Relaxed surfaces of Fe2Mo3O12 (R-3)

Miller indices refer to the conventional cell with roughly a = 9.2 Å, c = 23.3 Å. A slab's termination, or an adsorbate's site, needn't be the most stable one. Unless it was free, the lattice is the bulk crystal's, which may come from another functional.

A (01-12) slab with F added as an adsorbate (FFe8Mo12O48, net moment 1 μB), relaxed in r2SCAN with the first 34 atoms held:
69
Lattice="9.1147 0 0 0 9.5646 0 0 0 27.951" pbc="T T F"
O 3.588 1.938 5.982
O 0.467 6.368 6.223
O 3.109 6.506 7.294
Mo 3.166 1.328 7.493
Mo 1.411 5.979 7.564
O 3.616 9.157 7.584
O 1.386 1.5 7.746
O 1.319 4.203 7.882
O 7.73 4.063 8.136
O 7.821 1.356 8.225
Fe 4.443 7.537 8.169
O 6.173 8.507 8.209
Fe 0.101 2.76 8.309
O 5.468 5.849 8.295
O 4.099 2.213 8.745
O 0.794 6.855 8.997
Mo 7.066 0.099 9.211
Mo 6.617 4.898 9.228
O 3.998 7.641 10.024
O 8.307 8.806 10.118
O 0.299 2.829 10.202
O 7.542 6.012 10.224
O 5.803 3.741 10.297
O 5.947 0.843 10.354
Fe 4.541 2.274 10.634
Fe 0.006 7.12 10.729
O 3.255 0.714 10.967
O 3.034 3.503 11.038
Mo 1.316 3.701 11.396
O 0.895 5.402 11.376
Mo 3.238 8.565 11.357
O 1.561 8.068 11.504
O 8.168 7.387 12.468
O 4.092 8.247 12.86
O 5.035 2.207 12.578
O 0.956 3.088 12.995
O 7.56 2.397 13.953
O 8.383 5.138 14.003
Mo 5.877 1.908 14.087
Mo 7.978 6.852 14.117
O 5.801 0.207 14.515
O 6.258 7.086 14.493
Fe 9.068 3.423 14.733
Fe 4.606 8.129 14.776
O 0.04 7.974 14.967
O 3.05 9.526 15.04
O 3.491 6.524 15.05
O 1.575 4.445 15.324
O 0.84 1.765 15.408
O 5.092 2.863 15.386
Mo 2.029 0.762 16.217
Mo 2.615 5.521 16.224
O 8.097 3.748 16.37
O 8.199 6.279 16.471
O 4.83 8.203 16.691
Fe 0.034 7.664 16.863
O 3.688 4.513 17.189
O 1.56 6.555 17.234
O 1.173 9.106 17.205
O 3.042 1.782 17.259
Fe 4.736 2.764 17.253
O 5.716 1.126 17.601
O 7.778 8.603 17.605
Mo 7.431 4.782 17.693
Mo 5.981 8.937 17.855
F 6.292 6.297 18.043
O 6.071 3.706 18.18
O 8.548 4.751 18.939
O 5.497 8.62 19.43

A (01-12) slab with F added as an adsorbate (FFe8Mo12O48, net moment 1 μB), relaxed in r2SCAN with the first 34 atoms held:
69
Lattice="9.1147 0 0 0 9.5646 0 0 0 27.951" pbc="T T F"
O 3.588 1.938 5.982
O 0.467 6.368 6.223
O 3.109 6.506 7.294
Mo 3.166 1.328 7.493
Mo 1.411 5.979 7.564
O 3.616 9.157 7.584
O 1.386 1.5 7.746
O 1.319 4.203 7.882
O 7.73 4.063 8.136
O 7.821 1.356 8.225
Fe 4.443 7.537 8.169
O 6.173 8.507 8.209
Fe 0.101 2.76 8.309
O 5.468 5.849 8.295
O 4.099 2.213 8.745
O 0.794 6.855 8.997
Mo 7.066 0.099 9.211
Mo 6.617 4.898 9.228
O 3.998 7.641 10.024
O 8.307 8.806 10.118
O 0.299 2.829 10.202
O 7.542 6.012 10.224
O 5.803 3.741 10.297
O 5.947 0.843 10.354
Fe 4.541 2.274 10.634
Fe 0.006 7.12 10.729
O 3.255 0.714 10.967
O 3.034 3.503 11.038
Mo 1.316 3.701 11.396
O 0.895 5.402 11.376
Mo 3.238 8.565 11.357
O 1.561 8.068 11.504
O 8.168 7.387 12.468
O 4.092 8.247 12.86
O 5.046 2.206 12.554
O 0.941 3.064 12.976
O 7.606 2.271 13.901
Mo 5.888 1.925 14.066
O 8.091 5.032 14.071
Mo 7.809 6.767 14.07
O 6.122 7.082 14.507
O 5.682 0.261 14.582
Fe 9.074 3.357 14.679
Fe 4.489 8.13 14.845
O 1.473 4.628 15.107
O 2.936 9.363 15.108
O 0.993 1.798 15.298
O 5.173 3.01 15.294
O 3.389 6.565 15.256
O 8.906 7.523 15.258
Mo 2.058 0.803 16.256
Mo 2.373 5.537 16.305
O 8.262 3.411 16.38
O 4.86 8.416 16.779
O 3.181 1.832 17.136
O 3.574 4.564 17.149
Fe 4.841 3.093 17.158
O 1.597 6.939 17.248
Fe 0.021 7.761 17.21
O 1.042 9.348 17.337
O 7.696 8.838 17.414
F 1.015 4.57 17.627
O 5.776 1.511 17.701
O 6.179 4.3 17.766
Mo 7.985 4.452 17.829
O 8.205 6.33 17.762
Mo 5.985 9.293 17.844
O 8.329 3.707 19.292
O 5.648 8.841 19.427

A (01-12) slab with F added as an adsorbate (FFe8Mo12O48, net moment 1 μB), relaxed in r2SCAN with the first 34 atoms held:
69
Lattice="9.1147 0 0 0 9.5646 0 0 0 27.951" pbc="T T F"
O 3.588 1.938 5.982
O 0.467 6.368 6.223
O 3.109 6.506 7.294
Mo 3.166 1.328 7.493
Mo 1.411 5.979 7.564
O 3.616 9.157 7.584
O 1.386 1.5 7.746
O 1.319 4.203 7.882
O 7.73 4.063 8.136
O 7.821 1.356 8.225
Fe 4.443 7.537 8.169
O 6.173 8.507 8.209
Fe 0.101 2.76 8.309
O 5.468 5.849 8.295
O 4.099 2.213 8.745
O 0.794 6.855 8.997
Mo 7.066 0.099 9.211
Mo 6.617 4.898 9.228
O 3.998 7.641 10.024
O 8.307 8.806 10.118
O 0.299 2.829 10.202
O 7.542 6.012 10.224
O 5.803 3.741 10.297
O 5.947 0.843 10.354
Fe 4.541 2.274 10.634
Fe 0.006 7.12 10.729
O 3.255 0.714 10.967
O 3.034 3.503 11.038
Mo 1.316 3.701 11.396
O 0.895 5.402 11.376
Mo 3.238 8.565 11.357
O 1.561 8.068 11.504
O 8.168 7.387 12.468
O 4.092 8.247 12.86
O 5.116 2.231 12.572
O 0.975 3.094 13.008
O 8.198 5.032 14.047
Mo 7.757 6.729 14.032
Mo 5.945 1.846 14.078
O 7.621 2.354 14.052
O 5.889 0.115 14.38
O 6.02 6.88 14.375
Fe 0.087 3.433 14.782
Fe 4.583 8.135 14.781
O 3.076 9.504 15.03
O 3.342 6.637 15.241
O 8.707 7.631 15.231
O 1.511 4.623 15.324
O 5.122 2.667 15.445
O 0.89 1.718 15.487
Mo 2.031 0.629 16.261
Mo 2.513 5.642 16.437
O 8.291 3.744 16.483
O 5.061 8.376 16.642
O 3.472 4.302 17.071
O 1.217 8.84 17.13
O 0.814 6.184 17.246
Fe 8.912 7.609 17.17
O 3.051 1.587 17.334
Fe 4.666 2.807 17.273
O 7.479 6.513 17.538
O 7.839 9.012 17.589
Mo 7.606 4.666 17.835
F 3.11 6.736 17.87
Mo 6.034 9.133 17.926
O 5.643 1.315 17.987
O 5.949 4.033 18.034
O 8.472 4.331 19.237
O 5.654 8.436 19.407

A (01-12) slab with Cl added as an adsorbate (ClFe8Mo12O48, net moment 1 μB), relaxed in HSE06+D4 with the first 34 atoms held:
69
Lattice="9.1147 0 0 0 9.5646 0 0 0 27.951" pbc="T T F"
O 3.588 1.938 5.982
O 0.467 6.368 6.223
O 3.109 6.506 7.294
Mo 3.166 1.328 7.493
Mo 1.411 5.979 7.564
O 3.616 9.157 7.584
O 1.386 1.5 7.746
O 1.319 4.203 7.882
O 7.73 4.063 8.136
O 7.821 1.356 8.225
Fe 4.443 7.537 8.169
O 6.173 8.507 8.209
Fe 0.101 2.76 8.309
O 5.468 5.849 8.295
O 4.099 2.213 8.745
O 0.794 6.855 8.997
Mo 7.066 0.099 9.211
Mo 6.617 4.898 9.228
O 3.998 7.641 10.024
O 8.307 8.806 10.118
O 0.299 2.829 10.202
O 7.542 6.012 10.224
O 5.803 3.741 10.297
O 5.947 0.843 10.354
Fe 4.541 2.274 10.634
Fe 0.006 7.12 10.729
O 3.255 0.714 10.967
O 3.034 3.503 11.038
Mo 1.316 3.701 11.396
O 0.895 5.402 11.376
Mo 3.238 8.565 11.357
O 1.561 8.068 11.504
O 8.168 7.387 12.468
O 4.092 8.247 12.86
O 5.007 2.186 12.574
O 0.932 3.062 12.951
O 7.522 2.408 13.879
Mo 5.861 1.926 14.064
O 8.167 5.085 14.078
Mo 7.835 6.791 14.07
O 6.148 7.068 14.448
O 5.834 0.245 14.526
Fe 9.061 3.35 14.677
Fe 4.556 8.219 14.773
O 3.152 0.093 14.963
O 1.543 4.491 15.114
O 3.306 6.713 15.067
O 0.805 1.678 15.233
O 8.923 7.601 15.233
O 5.103 2.909 15.332
Mo 2.05 0.827 16.108
Mo 2.443 5.596 16.104
O 8.295 3.529 16.414
O 4.86 8.282 16.696
O 2.945 1.96 17.13
O 3.546 4.648 17.06
O 1.323 9.143 17.057
Fe 4.616 2.966 17.176
O 7.639 6.222 17.171
O 1.3 6.436 17.156
Fe 8.985 7.703 17.164
O 7.688 8.985 17.161
O 5.532 1.332 17.697
Mo 7.607 4.529 17.718
Mo 5.971 9.185 17.74
O 5.931 3.989 18.048
O 8.544 4.361 19.09
Cl 9.082 7.769 19.322
O 5.8 8.607 19.294

A (01-12) slab with F added as an adsorbate (FFe8Mo12O48, net moment 1 μB), relaxed in HSE06+D4 with the first 34 atoms held:
69
Lattice="9.1147 0 0 0 9.5646 0 0 0 27.951" pbc="T T F"
O 3.588 1.938 5.982
O 0.467 6.368 6.223
O 3.109 6.506 7.294
Mo 3.166 1.328 7.493
Mo 1.411 5.979 7.564
O 3.616 9.157 7.584
O 1.386 1.5 7.746
O 1.319 4.203 7.882
O 7.73 4.063 8.136
O 7.821 1.356 8.225
Fe 4.443 7.537 8.169
O 6.173 8.507 8.209
Fe 0.101 2.76 8.309
O 5.468 5.849 8.295
O 4.099 2.213 8.745
O 0.794 6.855 8.997
Mo 7.066 0.099 9.211
Mo 6.617 4.898 9.228
O 3.998 7.641 10.024
O 8.307 8.806 10.118
O 0.299 2.829 10.202
O 7.542 6.012 10.224
O 5.803 3.741 10.297
O 5.947 0.843 10.354
Fe 4.541 2.274 10.634
Fe 0.006 7.12 10.729
O 3.255 0.714 10.967
O 3.034 3.503 11.038
Mo 1.316 3.701 11.396
O 0.895 5.402 11.376
Mo 3.238 8.565 11.357
O 1.561 8.068 11.504
O 8.168 7.387 12.468
O 4.092 8.247 12.86
O 5.062 2.221 12.569
O 0.952 3.089 12.972
O 7.56 2.397 13.96
O 8.354 5.144 13.991
Mo 5.886 1.919 14.067
Mo 7.973 6.848 14.095
O 5.797 0.23 14.477
O 6.277 7.1 14.475
Fe 9.071 3.435 14.72
Fe 4.621 8.141 14.759
O 0.035 7.952 14.936
O 3.042 9.531 15.023
O 3.514 6.527 15.051
O 5.089 2.864 15.343
O 1.581 4.49 15.26
O 0.876 1.788 15.389
Mo 2.035 0.766 16.187
Mo 2.615 5.529 16.182
O 8.122 3.77 16.365
O 8.212 6.283 16.459
O 4.869 8.233 16.665
Fe 0.033 7.664 16.819
O 3.656 4.501 17.137
O 1.171 9.118 17.147
O 3.055 1.757 17.228
Fe 4.73 2.773 17.21
O 1.571 6.56 17.179
O 5.749 1.149 17.544
O 7.779 8.608 17.55
Mo 7.431 4.774 17.675
Mo 6.006 8.98 17.808
F 6.296 6.271 17.995
O 6.073 3.711 18.131
O 8.521 4.744 18.924
O 5.528 8.662 19.369
